Relaxed structures from a DFT study of interstitial H near the interface of SiO2 on Si(110)

They can include metastable forms and reference structures, such as a clean host or a free molecule. Learned potentials proposed many of the starting structures, and made any amorphous part.

A periodic cell (H7O73Si152, charge +1), relaxed in r2SCAN:
232
Lattice="10.8886 0 0 0 11.5491 0 -0.1241 0.8352 31.0585" pbc="T T T"
Si 1.525 4.108 0.498
Si 1.519 0.325 0.58
Si 7.986 2.22 0.602
Si 2.881 6.048 0.647
Si 7.995 6.05 0.62
Si 2.908 2.218 0.74
Si 1.454 7.897 0.651
Si 2.733 9.873 0.669
Si 6.67 4.141 0.836
Si 6.667 7.956 0.832
Si 8.283 9.635 0.807
Si 6.436 0.505 0.906
H 7.312 10.804 1.261
Si 9.526 2.196 2.431
Si 0.055 4.111 2.419
Si 9.538 6.029 2.445
Si 0.051 0.304 2.47
Si 0.073 7.905 2.571
Si 4.068 6.059 2.679
Si 3.98 9.886 2.669
Si 9.662 9.865 2.652
Si 5.239 0.307 2.843
Si 3.989 2.276 2.799
Si 5.404 4.14 2.777
Si 5.391 8.01 2.768
Si 8.192 2.205 4.439
Si 1.303 0.283 4.504
Si 1.278 4.143 4.481
Si 8.201 6.04 4.45
Si 8.189 9.894 4.525
Si 6.829 0.281 4.562
Si 2.613 2.228 4.643
Si 6.84 4.126 4.591
Si 2.682 6.035 4.564
Si 1.333 7.948 4.562
Si 6.84 7.966 4.587
Si 2.647 9.896 4.577
Si 10.859 0.277 6.448
Si 9.505 2.2 6.412
Si 10.845 4.138 6.429
Si 9.495 6.057 6.431
Si 5.438 0.275 6.475
Si 4.068 2.204 6.492
Si 5.447 4.119 6.491
Si 4.078 6.037 6.464
Si 5.436 7.97 6.485
Si 10.858 7.971 6.476
Si 4.068 9.899 6.464
Si 9.508 9.902 6.475
Si 8.144 2.198 8.349
Si 1.35 0.273 8.371
Si 6.781 0.275 8.402
Si 2.707 2.201 8.405
Si 1.343 4.125 8.351
Si 6.787 4.121 8.413
Si 2.711 6.047 8.382
Si 8.133 6.054 8.361
Si 1.351 7.973 8.389
Si 6.774 7.976 8.418
Si 2.713 9.898 8.398
Si 8.137 9.897 8.392
Si 4.058 2.199 10.329
Si 9.512 2.195 10.271
Si -0.023 4.127 10.275
Si 5.42 4.124 10.329
Si 4.063 6.05 10.312
Si 9.508 6.054 10.276
Si -0.011 7.972 10.317
Si 5.42 7.977 10.346
Si 4.06 9.898 10.337
Si 9.515 9.894 10.303
Si -0.017 11.819 10.297
Si 5.418 11.822 10.322
Si 2.681 2.197 12.235
Si 8.145 2.193 12.194
Si 1.333 4.131 12.205
Si 6.791 4.125 12.239
Si 2.7 6.052 12.229
Si 8.148 6.053 12.203
Si 8.161 9.895 12.229
Si 1.333 11.814 12.235
Si 6.792 11.81 12.23
Si 1.339 7.976 12.258
Si 6.788 7.983 12.271
Si 2.7 9.899 12.268
Si 4.072 2.181 14.128
Si 9.522 2.191 14.097
Si -0.026 4.122 14.125
Si 4.085 6.066 14.134
Si 9.502 6.058 14.122
Si 5.421 11.82 14.145
Si 5.413 4.111 14.154
Si -0.02 7.974 14.193
Si 5.419 7.992 14.205
Si 4.04 9.902 14.219
Si 9.501 9.889 14.168
Si -0.022 11.814 14.164
Si 8.209 2.197 16.027
Si 1.458 4.103 15.957
Si 8.074 6.05 15.987
Si 2.715 6.063 16.029
Si 2.77 2.162 16.069
Si 6.785 4.092 16.061
Si 8.08 9.904 16.052
Si 1.324 11.845 16.107
Si 6.784 11.852 16.057
Si 1.302 7.965 16.158
Si 6.708 7.986 16.187
Si 2.67 9.896 16.172
Si 9.501 5.938 17.809
Si 9.633 2.326 17.931
Si 0.171 4.189 17.857
Si 4.116 2.178 18.016
Si 5.451 4.107 18.018
Si 4.027 5.981 17.971
Si 10.683 7.959 18.009
Si 9.419 9.958 17.957
Si -0.049 11.818 18.045
Si 5.454 11.794 18
Si 5.284 7.935 18.15
Si 3.991 9.97 18.157
O 8.582 2.76 19.131
O 8.584 5.516 19.123
H 3.208 2.183 19.202
O 0.997 4.333 19.294
O 3.088 5.946 19.321
O 8.53 10.081 19.347
O 6.428 11.706 19.326
O 6.364 4.133 19.401
O 0.86 11.604 19.404
O 3.127 10.274 19.542
O 6.097 7.667 19.579
Si 7.952 4.14 19.709
Si 1.897 5.327 20.212
Si 7.431 10.843 20.25
Si 0.279 7.919 20.297
Si 1.768 10.655 20.357
O 1.026 6.558 20.795
O 1.057 9.264 20.768
H 9.838 7.945 20.938
Si 6.106 8.181 21.106
O 6.658 9.702 21.101
O 8.298 4.127 21.264
O 8.094 11.887 21.291
O 2.495 4.501 21.454
O 1.973 11.457 21.735
O 4.619 8.215 21.767
O 6.973 7.2 22.083
O 3.121 2.096 22.381
O 4.957 3.994 22.357
Si 3.363 3.689 22.517
Si 8.742 4.605 22.719
Si 7.706 0.841 22.777
O 6.613 2.022 22.778
O 9.193 6.169 22.798
Si 2.099 0.976 22.938
O 9.986 3.73 23.237
Si 8.095 7.271 23.265
O 0.721 1.691 23.404
Si 6.094 3.425 23.375
Si 4.435 8.337 23.371
O 8.41 8.865 23.442
O 9.038 1.286 23.551
O 7.384 4.38 23.597
O 7.021 11.175 23.562
O 3.185 9.269 23.747
Si 10.226 2.293 23.944
O 4.121 6.864 23.991
O 5.804 8.937 24.015
O 2.938 4.059 24.05
Si 7.217 9.717 24.177
O 2.678 11.77 24.256
H 0.373 9.194 24.449
O 0.766 10.053 24.612
Si 2.365 10.253 24.738
O 5.354 3.288 24.825
O 7.817 6.846 24.83
Si 3.904 3.81 25.333
Si 3.62 6.709 25.526
O 10.151 2.527 25.559
O 2.021 7.004 25.641
O 7.565 9.929 25.747
O 10.296 7.144 25.881
Si 8.817 6.47 26.047
O 9.075 4.874 26.109
O 3.996 5.242 26.098
H 6.64 0.733 26.211
O 3.278 2.689 26.305
O 2.836 10 26.279
O 4.397 7.852 26.356
Si 9.479 3.431 26.714
Si 0.804 7.036 26.698
Si 6.737 10.922 26.736
Si 4.063 9.279 27.043
O 5.277 10.311 26.968
O 8.14 2.786 27.383
O 8.165 7.03 27.417
O 1.38 1.29 27.557
O 0.906 5.735 27.629
Si 2.651 2.27 27.713
O 0.948 8.283 27.708
O 10.478 3.577 27.989
O 7.45 10.947 28.195
O 9.859 12.054 28.33
O 2.177 3.603 28.514
O 3.733 1.463 28.626
Si 0.801 4.456 28.582
O 3.849 8.886 28.609
O 9.627 9.453 28.55
Si 7.46 3.343 28.738
O 7.38 4.94 28.704
Si 0.539 12.122 28.728
O 5.938 2.818 28.825
Si 7.432 6.541 28.758
O 5.927 7.138 28.842
Si 8.894 10.863 28.848
Si 0.309 9.181 28.863
O 1.082 10.606 28.916
Si 4.766 7.984 29.593
Si 4.806 2.055 29.664
O 8.303 2.892 30.07
O 0.553 4.885 30.128
O 8.312 6.967 30.072
O 0.667 1.332 30.159
O 0.417 8.531 30.342
O 3.793 6.979 30.414
O 8.758 11.011 30.47
O 5.555 0.917 30.573
O 5.528 8.992 30.615
H 3.559 10.704 30.592
O 4.045 3.028 30.713
H 5.607 5.026 30.748

A periodic cell (H7O73Si152, charge +1), relaxed in r2SCAN:
232
Lattice="10.8886 0 0 0 11.5491 0 -0.1241 0.8352 31.0585" pbc="T T T"
Si 1.797 0.316 0.312
Si 1.492 4.11 0.503
Si 7.9 2.155 0.606
Si 7.965 6.082 0.622
Si 1.405 7.885 0.641
Si 2.982 2.297 0.712
Si 2.855 6.045 0.674
Si 2.782 9.788 0.669
Si 6.605 0.213 0.83
Si 6.67 4.144 0.839
Si 6.686 8.031 0.829
Si 8.052 9.937 0.76
H 0.711 0.382 1.506
Si 0.026 4.113 2.432
Si 9.507 6.035 2.442
Si 9.429 2.25 2.454
Si -0.007 7.946 2.547
Si 9.459 9.838 2.63
Si 4.056 6.043 2.694
Si 3.99 9.884 2.696
Si 5.343 0.247 2.768
Si 10.659 0.291 2.829
Si 4.049 2.202 2.778
Si 5.393 4.123 2.774
Si 5.382 7.991 2.758
Si 8.142 2.204 4.49
Si 1.272 4.131 4.477
Si 8.178 6.038 4.458
Si 1.28 7.955 4.536
Si 1.309 0.277 4.606
Si 6.792 0.266 4.594
Si 2.629 2.22 4.612
Si 6.804 4.133 4.609
Si 2.646 6.042 4.559
Si 6.795 7.95 4.608
Si 2.628 9.877 4.584
Si 8.135 9.882 4.59
Si 9.482 2.2 6.44
Si 10.836 4.125 6.433
Si 9.478 6.046 6.433
Si 5.404 0.271 6.495
Si 10.825 0.271 6.518
Si 4.042 2.201 6.498
Si 5.411 4.124 6.506
Si 4.032 6.038 6.474
Si 5.403 7.958 6.506
Si 10.84 7.961 6.48
Si 4.041 9.89 6.482
Si 9.487 9.885 6.507
Si 1.334 0.269 8.417
Si 6.757 0.269 8.416
Si 2.685 2.2 8.416
Si 8.116 2.196 8.371
Si 1.319 4.12 8.366
Si 6.759 4.121 8.424
Si 2.685 6.041 8.401
Si 8.117 6.046 8.368
Si 1.328 7.965 8.4
Si 6.753 7.965 8.432
Si 2.691 9.889 8.417
Si 8.113 9.889 8.416
Si 4.042 2.195 10.339
Si 9.488 2.192 10.29
Si 5.402 4.121 10.345
Si 10.843 4.122 10.29
Si 4.043 6.045 10.327
Si 9.486 6.049 10.286
Si -0.033 7.968 10.328
Si 9.493 9.888 10.324
Si -0.041 11.816 10.329
Si 5.4 11.817 10.337
Si 5.404 7.968 10.362
Si 4.044 9.89 10.352
Si 2.666 2.194 12.247
Si 8.126 2.19 12.212
Si 1.316 4.126 12.217
Si 2.682 6.047 12.242
Si 8.131 6.049 12.214
Si 8.142 9.89 12.248
Si 6.774 11.806 12.245
Si 6.774 4.121 12.255
Si 1.322 7.971 12.268
Si 6.772 7.978 12.286
Si 2.684 9.894 12.282
Si 1.317 11.811 12.258
Si 4.058 2.179 14.14
Si 9.507 2.187 14.112
Si -0.04 4.118 14.139
Si 4.071 6.063 14.145
Si 9.489 6.055 14.13
Si 5.399 4.108 14.17
Si -0.034 7.971 14.204
Si 5.403 7.989 14.218
Si 4.026 9.899 14.232
Si 9.487 9.886 14.181
Si -0.036 11.811 14.185
Si 5.405 11.817 14.159
Si 8.195 2.194 16.041
Si 1.447 4.101 15.969
Si 8.063 6.048 15.994
Si 2.705 6.06 16.041
Si 2.759 2.161 16.082
Si 6.772 4.091 16.077
Si 8.065 9.9 16.061
Si 1.313 11.844 16.124
Si 6.768 11.848 16.071
Si 1.294 7.963 16.167
Si 6.695 7.983 16.197
Si 2.66 9.895 16.186
Si 9.494 5.939 17.813
Si 9.62 2.325 17.941
Si 0.162 4.188 17.871
Si 4.106 2.178 18.03
Si 5.442 4.107 18.036
Si 4.018 5.982 17.982
Si 10.678 7.959 18.016
Si 9.41 9.953 17.96
Si 5.443 11.793 18.017
Si -0.063 11.816 18.057
Si 5.277 7.934 18.163
Si 3.979 9.966 18.174
O 8.566 2.762 19.136
O 8.565 5.522 19.118
H 3.194 2.183 19.214
O 0.988 4.33 19.307
O 3.074 5.952 19.328
O 8.52 10.067 19.349
O 6.427 11.71 19.336
O 6.354 4.136 19.42
O 0.841 11.597 19.42
O 6.099 7.669 19.586
O 3.105 10.26 19.557
Si 7.944 4.146 19.715
Si 1.89 5.325 20.223
Si 0.266 7.912 20.306
Si 7.431 10.84 20.253
Si 1.749 10.648 20.37
O 1.016 6.554 20.807
O 1.029 9.263 20.798
H 9.821 7.932 20.937
Si 6.109 8.184 21.113
O 6.654 9.708 21.109
O 8.321 4.143 21.26
O 8.114 11.875 21.29
O 2.5 4.501 21.46
O 4.623 8.219 21.773
O 1.947 11.449 21.753
O 6.984 7.209 22.088
O 4.972 3.989 22.342
O 3.133 2.091 22.362
Si 3.38 3.684 22.512
Si 8.761 4.621 22.717
Si 7.728 0.841 22.773
O 6.643 2.028 22.753
O 9.205 6.184 22.805
Si 2.112 0.982 22.94
O 10.003 3.741 23.232
Si 8.102 7.281 23.275
O 0.741 1.701 23.417
Si 6.118 3.426 23.356
Si 4.447 8.342 23.378
O 8.418 8.877 23.449
O 9.068 1.284 23.534
O 7.399 4.388 23.585
O 7.041 11.187 23.574
O 3.198 9.279 23.749
Si 10.239 2.305 23.942
O 2.967 4.042 24.049
O 4.139 6.864 23.986
O 5.813 8.95 24.022
H 0.361 9.637 23.965
Si 7.226 9.727 24.193
O 2.692 11.766 24.249
O 5.39 3.277 24.807
O 7.803 6.85 24.829
O 0.806 9.918 24.768
Si 2.39 10.252 24.76
Si 3.947 3.802 25.326
Si 3.621 6.691 25.514
O 10.147 2.534 25.554
O 2.016 6.929 25.601
O 7.577 9.932 25.761
O 10.272 7.128 25.882
O 9.042 4.866 26.107
O 4.038 5.234 26.086
Si 8.795 6.466 26.053
H 6.631 0.711 26.274
O 3.344 2.676 26.302
O 2.874 10.04 26.296
O 4.367 7.846 26.354
Si 9.466 3.431 26.711
Si 0.8 7.029 26.652
Si 6.755 10.896 26.785
O 5.31 10.258 27.028
Si 4.064 9.264 27.066
O 8.144 2.767 27.387
O 8.128 7.022 27.417
O 1.403 1.286 27.455
O 0.874 5.752 27.629
O 1.007 8.281 27.643
Si 2.66 2.278 27.686
O 10.468 3.575 27.982
O 7.483 10.911 28.235
O 9.882 12.027 28.304
O 2.163 3.613 28.462
O 9.679 9.429 28.485
Si 0.789 4.463 28.563
O 3.824 8.855 28.623
Si 0.572 12.093 28.613
O 3.692 1.486 28.665
Si 7.465 3.327 28.742
O 7.376 4.924 28.706
O 5.949 2.783 28.8
Si 7.408 6.525 28.763
Si 0.357 9.163 28.8
O 1.13 10.594 28.847
O 5.892 7.1 28.853
Si 8.941 10.819 28.863
Si 4.745 7.958 29.611
Si 4.808 2.076 29.671
O 0.78 1.34 30.031
O 8.295 2.887 30.084
O 0.554 4.865 30.121
O 8.284 6.967 30.073
O 0.471 8.512 30.279
O 3.752 6.969 30.433
O 8.876 10.918 30.479
O 5.463 0.907 30.576
O 5.507 8.965 30.622
H 3.615 10.581 30.602
O 4.077 3.144 30.656
H 5.598 5.061 30.762

A periodic cell (H7O73Si152, charge -1), relaxed in r2SCAN:
232
Lattice="10.8886 0 0 0 11.5491 0 -0.1241 0.8352 31.0585" pbc="T T T"
H 9.378 11.384 0.416
Si 1.543 4.124 0.541
Si 7.887 2.211 0.634
Si 1.498 0.325 0.652
Si 2.878 6.095 0.691
Si 7.933 6.181 0.656
Si 1.412 7.917 0.673
Si 2.717 9.877 0.739
Si 8.358 10.214 0.703
Si 6.637 0.234 0.836
Si 2.904 2.209 0.785
Si 6.679 4.208 0.862
Si 6.801 8.242 0.866
Si 9.493 2.207 2.425
Si 0.024 4.131 2.436
Si 0.003 0.302 2.516
Si 9.509 6.055 2.45
Si 10.864 7.977 2.564
Si 4.081 6.075 2.712
Si 5.42 8.01 2.74
Si 3.998 9.875 2.718
Si 9.536 9.926 2.689
Si 5.34 0.247 2.755
Si 4.062 2.217 2.801
Si 5.395 4.141 2.787
Si 8.182 2.205 4.447
Si 1.295 0.308 4.514
Si 1.287 4.141 4.476
Si 8.184 6.054 4.462
Si 1.294 7.977 4.534
Si 6.814 0.274 4.571
Si 2.641 2.225 4.629
Si 6.833 4.132 4.601
Si 2.652 6.06 4.561
Si 6.812 7.974 4.603
Si 2.627 9.913 4.592
Si 8.168 9.893 4.593
Si 9.492 2.202 6.419
Si 10.842 4.133 6.424
Si 9.49 6.058 6.432
Si 5.422 0.286 6.476
Si 10.852 0.283 6.461
Si 4.059 2.216 6.501
Si 5.432 4.134 6.495
Si 4.05 6.049 6.466
Si 5.416 7.974 6.495
Si 10.847 7.977 6.474
Si 4.051 9.906 6.475
Si 9.499 9.906 6.513
Si 1.336 0.279 8.383
Si 6.766 0.279 8.405
Si 2.695 2.207 8.412
Si 8.13 2.203 8.355
Si 1.327 4.128 8.356
Si 6.774 4.13 8.417
Si 2.696 6.049 8.39
Si 8.127 6.058 8.366
Si 1.339 7.976 8.391
Si 6.763 7.979 8.425
Si 2.7 9.903 8.409
Si 8.127 9.903 8.418
Si 4.046 2.202 10.336
Si 9.495 2.197 10.278
Si -0.037 4.129 10.282
Si 5.41 4.127 10.335
Si 4.05 6.051 10.319
Si 9.494 6.057 10.286
Si -0.023 7.976 10.321
Si 4.048 9.898 10.346
Si 9.5 9.897 10.325
Si -0.029 11.822 10.308
Si 5.407 11.825 10.328
Si 5.412 7.976 10.354
Si 2.671 2.198 12.243
Si 8.133 2.193 12.203
Si 1.319 4.131 12.213
Si 6.778 4.125 12.247
Si 2.689 6.052 12.236
Si 8.138 6.054 12.214
Si 8.149 9.895 12.248
Si 1.32 11.815 12.244
Si 6.778 11.81 12.239
Si 1.326 7.975 12.264
Si 6.775 7.982 12.282
Si 2.69 9.898 12.278
Si 4.058 2.179 14.138
Si 9.509 2.188 14.106
Si -0.037 4.119 14.137
Si 4.071 6.063 14.142
Si 9.489 6.056 14.136
Si 5.402 4.109 14.161
Si -0.03 7.972 14.201
Si 5.407 7.989 14.216
Si 4.027 9.899 14.231
Si 9.488 9.887 14.183
Si -0.032 11.811 14.173
Si 5.409 11.818 14.155
Si 8.197 2.193 16.037
Si 1.444 4.098 15.971
Si 8.062 6.044 16.005
Si 2.703 6.057 16.038
Si 2.76 2.157 16.081
Si 6.771 4.088 16.07
Si 8.066 9.898 16.064
Si 1.313 11.841 16.115
Si 6.771 11.847 16.068
Si 1.29 7.959 16.167
Si 6.693 7.981 16.199
Si 2.66 9.891 16.187
Si 9.487 5.927 17.828
Si 9.617 2.319 17.938
Si 0.161 4.181 17.874
Si 4.107 2.171 18.027
Si 5.44 4.102 18.024
Si 4.012 5.975 17.977
Si 10.67 7.95 18.016
Si 9.407 9.949 17.962
Si -0.063 11.811 18.046
Si 5.446 11.785 18.012
Si 5.272 7.926 18.163
Si 3.978 9.964 18.175
O 8.568 2.749 19.143
H 3.205 2.178 19.218
O 8.582 5.503 19.153
O 0.986 4.321 19.314
O 3.075 5.936 19.331
O 6.42 11.691 19.341
O 6.352 4.129 19.408
O 8.527 10.07 19.358
O 0.844 11.598 19.407
O 6.09 7.643 19.587
O 3.116 10.279 19.561
Si 7.937 4.127 19.726
Si 1.886 5.321 20.227
Si 0.262 7.913 20.302
Si 7.425 10.826 20.261
Si 1.749 10.653 20.366
O 1.012 6.553 20.8
O 1.043 9.257 20.766
H 9.824 7.937 20.945
Si 6.108 8.151 21.117
O 6.651 9.678 21.099
O 8.265 4.096 21.283
O 8.093 11.874 21.295
O 2.489 4.512 21.475
O 1.931 11.458 21.742
O 4.623 8.179 21.782
O 6.986 7.165 22.079
O 3.073 2.096 22.371
O 4.942 3.967 22.37
Si 3.345 3.681 22.538
Si 8.719 4.574 22.738
Si 7.698 0.82 22.786
O 6.613 2.009 22.781
O 9.196 6.13 22.785
Si 2.071 0.968 22.953
O 9.955 3.687 23.246
Si 8.12 7.252 23.258
Si 6.076 3.399 23.396
Si 4.454 8.304 23.392
O 8.43 8.851 23.367
O 0.698 1.668 23.455
O 6.989 11.142 23.527
O 9.023 1.245 23.581
O 7.359 4.367 23.618
O 3.223 9.259 23.767
Si 10.197 2.268 23.994
O 4.144 6.833 24.011
O 5.844 8.882 24.005
O 2.928 4.038 24.07
Si 7.245 9.687 24.137
O 2.695 11.756 24.239
O 0.797 10.056 24.594
O 5.328 3.231 24.832
O 7.878 6.865 24.832
H 0.351 9.222 24.76
Si 2.394 10.246 24.754
Si 3.885 3.765 25.363
Si 3.621 6.665 25.543
O 10.099 2.531 25.593
O 2.013 6.895 25.596
O 7.658 9.896 25.677
O 10.32 7.199 25.949
O 9.113 4.909 26.138
O 4.021 5.201 26.108
Si 8.84 6.506 26.097
H 6.767 12.238 26.228
O 3.23 2.649 26.31
O 2.865 10.012 26.286
O 4.348 7.822 26.39
Si 0.852 7 26.717
Si 6.821 10.855 26.701
Si 9.451 3.452 26.766
O 5.336 10.268 26.81
Si 4.098 9.284 27.049
O 8.097 2.836 27.408
O 8.136 7.061 27.433
O 1.326 1.282 27.588
O 0.873 5.697 27.636
Si 2.618 2.238 27.743
O 1.19 8.228 27.701
O 10.457 3.562 28.032
O 7.524 10.756 28.138
O 9.831 9.344 28.262
O 2.166 3.596 28.506
O 9.842 11.937 28.479
O 3.72 1.45 28.631
Si 0.79 4.435 28.622
O 3.934 9.001 28.628
O 7.3 4.989 28.669
O 5.886 2.844 28.834
Si 7.399 3.393 28.771
Si 7.406 6.584 28.796
Si 0.455 9.137 28.806
Si 8.962 10.6 28.816
Si 0.536 12.08 28.791
O 5.918 7.221 28.877
O 1.169 10.589 28.91
Si 4.786 2.043 29.7
Si 4.809 8.105 29.671
O 8.253 2.986 30.091
O 8.292 6.981 30.1
O 0.733 1.324 30.185
O 0.576 4.883 30.158
O 0.493 8.5 30.29
O 8.75 10.283 30.366
O 5.528 0.89 30.548
O 3.783 7.12 30.457
O 3.986 3.026 30.704
O 5.581 9.108 30.658
H 3.534 10.714 30.654
H 5.574 5.082 30.802

A periodic cell (H7O73Si152, charge -1), relaxed in r2SCAN:
232
Lattice="10.8886 0 0 0 11.5491 0 -0.1241 0.8352 31.0585" pbc="T T T"
Si 1.558 0.354 0.637
Si 1.529 4.11 0.565
Si 7.942 2.173 0.667
Si 2.88 6.056 0.665
Si 7.981 6.119 0.66
Si 1.461 7.902 0.672
Si 2.74 9.881 0.73
Si 2.939 2.236 0.783
H 10.624 9.868 0.78
Si 7.997 9.979 0.794
Si 6.591 0.262 0.911
Si 6.707 4.162 0.878
Si 6.675 8.053 0.877
Si 9.845 9.902 2.173
Si 0.091 0.362 2.52
Si 9.523 2.207 2.463
Si 0.03 4.128 2.457
Si 9.536 6.054 2.475
Si 0.079 7.904 2.591
Si 4.069 6.061 2.706
Si 4.009 9.896 2.715
Si 5.334 0.281 2.837
Si 4.056 2.237 2.822
Si 5.41 4.145 2.801
Si 5.394 8.002 2.808
Si 8.301 9.904 4.406
Si 1.309 0.3 4.548
Si 8.18 2.189 4.464
Si 1.29 4.142 4.496
Si 8.186 6.068 4.471
Si 6.866 0.225 4.599
Si 2.641 2.228 4.649
Si 6.852 4.133 4.613
Si 2.671 6.047 4.582
Si 1.319 7.961 4.584
Si 6.873 8.032 4.61
Si 2.644 9.906 4.599
Si 9.505 2.198 6.426
Si 10.845 4.134 6.44
Si 9.501 6.062 6.436
Si 9.472 9.902 6.445
Si 5.443 0.281 6.477
Si 10.845 0.265 6.473
Si 4.074 2.208 6.51
Si 5.446 4.127 6.504
Si 4.079 6.047 6.476
Si 5.442 7.976 6.482
Si 10.846 7.989 6.495
Si 4.071 9.904 6.48
Si 1.342 0.273 8.386
Si 6.778 0.27 8.409
Si 2.701 2.202 8.414
Si 8.139 2.196 8.359
Si 1.339 4.127 8.363
Si 6.788 4.125 8.422
Si 2.705 6.05 8.39
Si 8.134 6.058 8.366
Si 1.345 7.975 8.4
Si 6.775 7.982 8.42
Si 2.71 9.899 8.409
Si 8.147 9.9 8.391
Si 4.054 2.196 10.336
Si 9.506 2.192 10.278
Si -0.03 4.126 10.284
Si 5.417 4.122 10.335
Si 4.059 6.049 10.318
Si 9.503 6.055 10.285
Si -0.016 7.974 10.328
Si 5.421 7.975 10.349
Si 4.057 9.895 10.346
Si 9.506 9.892 10.312
Si -0.021 11.816 10.31
Si 5.416 11.82 10.329
Si 2.677 2.193 12.243
Si 8.139 2.189 12.2
Si 1.327 4.127 12.212
Si 6.785 4.121 12.246
Si 2.696 6.048 12.235
Si 8.143 6.05 12.211
Si 8.157 9.89 12.239
Si 1.327 11.809 12.245
Si 6.786 11.805 12.238
Si 1.333 7.972 12.267
Si 6.782 7.979 12.278
Si 2.696 9.894 12.277
Si 4.064 2.174 14.137
Si 9.515 2.183 14.102
Si -0.032 4.115 14.133
Si 4.078 6.059 14.141
Si 9.494 6.052 14.131
Si 5.407 4.104 14.16
Si -0.025 7.968 14.201
Si 5.412 7.986 14.211
Si 4.033 9.896 14.229
Si 9.493 9.883 14.178
Si -0.027 11.807 14.173
Si 5.415 11.813 14.153
Si 8.202 2.188 16.031
Si 1.449 4.093 15.966
Si 8.066 6.042 15.997
Si 2.707 6.052 16.036
Si 2.764 2.153 16.079
Si 6.777 4.084 16.068
Si 8.072 9.894 16.06
Si 1.316 11.837 16.116
Si 6.776 11.843 16.065
Si 1.295 7.955 16.165
Si 6.697 7.978 16.194
Si 2.664 9.887 16.182
Si 9.491 5.925 17.818
Si 9.621 2.314 17.931
Si 0.162 4.177 17.863
Si 4.111 2.168 18.024
Si 5.445 4.098 18.022
Si 4.015 5.968 17.975
Si 10.676 7.947 18.013
Si 9.41 9.944 17.96
Si -0.059 11.807 18.048
Si 5.447 11.781 18.006
Si 5.272 7.922 18.155
Si 3.979 9.96 18.168
O 8.569 2.746 19.133
O 8.583 5.502 19.141
H 3.211 2.175 19.217
O 0.982 4.32 19.306
O 3.081 5.926 19.332
O 6.417 11.685 19.337
O 6.356 4.127 19.409
O 8.524 10.058 19.354
O 0.845 11.596 19.413
O 6.087 7.638 19.582
O 3.119 10.274 19.557
Si 7.944 4.125 19.715
Si 1.885 5.315 20.22
Si 0.266 7.909 20.299
Si 7.422 10.818 20.253
Si 1.754 10.647 20.364
O 1.016 6.549 20.799
O 1.047 9.252 20.766
H 9.829 7.933 20.945
Si 6.091 8.149 21.109
O 6.646 9.672 21.096
O 8.288 4.097 21.269
O 8.095 11.872 21.281
O 2.474 4.494 21.468
O 1.944 11.448 21.744
O 4.598 8.179 21.759
O 6.957 7.161 22.081
O 3.081 2.085 22.384
O 4.934 3.97 22.352
Si 3.34 3.675 22.53
Si 8.725 4.58 22.726
Si 7.691 0.823 22.767
O 6.607 2.013 22.763
O 9.183 6.141 22.788
Si 2.07 0.96 22.954
O 9.957 3.694 23.248
Si 8.088 7.244 23.262
O 0.69 1.664 23.431
Si 6.074 3.408 23.373
Si 4.406 8.31 23.365
O 8.395 8.843 23.389
O 6.974 11.143 23.494
O 9.011 1.252 23.571
O 7.357 4.372 23.592
O 3.176 9.267 23.738
Si 10.194 2.266 23.979
O 4.072 6.844 23.989
O 5.793 8.895 23.98
O 2.925 4.041 24.061
Si 7.197 9.691 24.122
O 2.671 11.754 24.258
O 0.765 10.058 24.609
H 0.328 9.211 24.717
O 5.337 3.262 24.817
O 7.828 6.842 24.83
Si 2.365 10.238 24.756
Si 3.893 3.788 25.348
Si 3.602 6.693 25.541
O 10.114 2.517 25.583
O 2.007 6.981 25.684
O 7.561 9.921 25.672
O 10.293 7.15 25.888
H 6.534 0.703 26.024
O 9.073 4.874 26.113
O 3.999 5.226 26.094
Si 8.815 6.471 26.071
O 3.274 2.67 26.313
O 4.403 7.835 26.34
O 2.851 9.975 26.281
Si 6.722 10.937 26.637
Si 0.786 7.062 26.745
Si 9.467 3.436 26.754
O 5.298 10.273 26.943
Si 4.079 9.254 27.057
O 8.138 2.797 27.429
O 8.162 7.042 27.429
O 1.394 1.315 27.6
O 0.857 5.797 27.717
O 0.924 8.356 27.68
Si 2.661 2.296 27.752
O 10.492 3.6 27.996
O 7.508 11.061 28.018
O 9.891 12.099 28.368
O 2.189 3.667 28.481
Si 0.798 4.48 28.63
O 3.862 8.86 28.612
O 9.632 9.509 28.561
O 3.75 1.52 28.662
O 7.424 4.96 28.715
Si 7.468 3.36 28.8
Si 7.441 6.559 28.793
O 5.927 7.137 28.844
Si 8.871 10.921 28.825
Si 0.56 12.151 28.789
O 5.94 2.863 28.863
Si 0.307 9.22 28.892
O 1.103 10.631 28.946
Si 4.769 7.966 29.629
Si 4.813 2.108 29.73
O 8.306 2.916 30.123
O 8.305 7.006 30.099
O 0.718 1.377 30.199
O 0.561 4.856 30.18
O 0.471 8.5 30.324
O 3.788 6.946 30.415
O 8.502 11.053 30.36
O 5.507 0.949 30.608
O 5.509 8.972 30.647
O 4.031 3.129 30.709
H 3.571 10.712 30.655
H 5.64 5.054 30.792
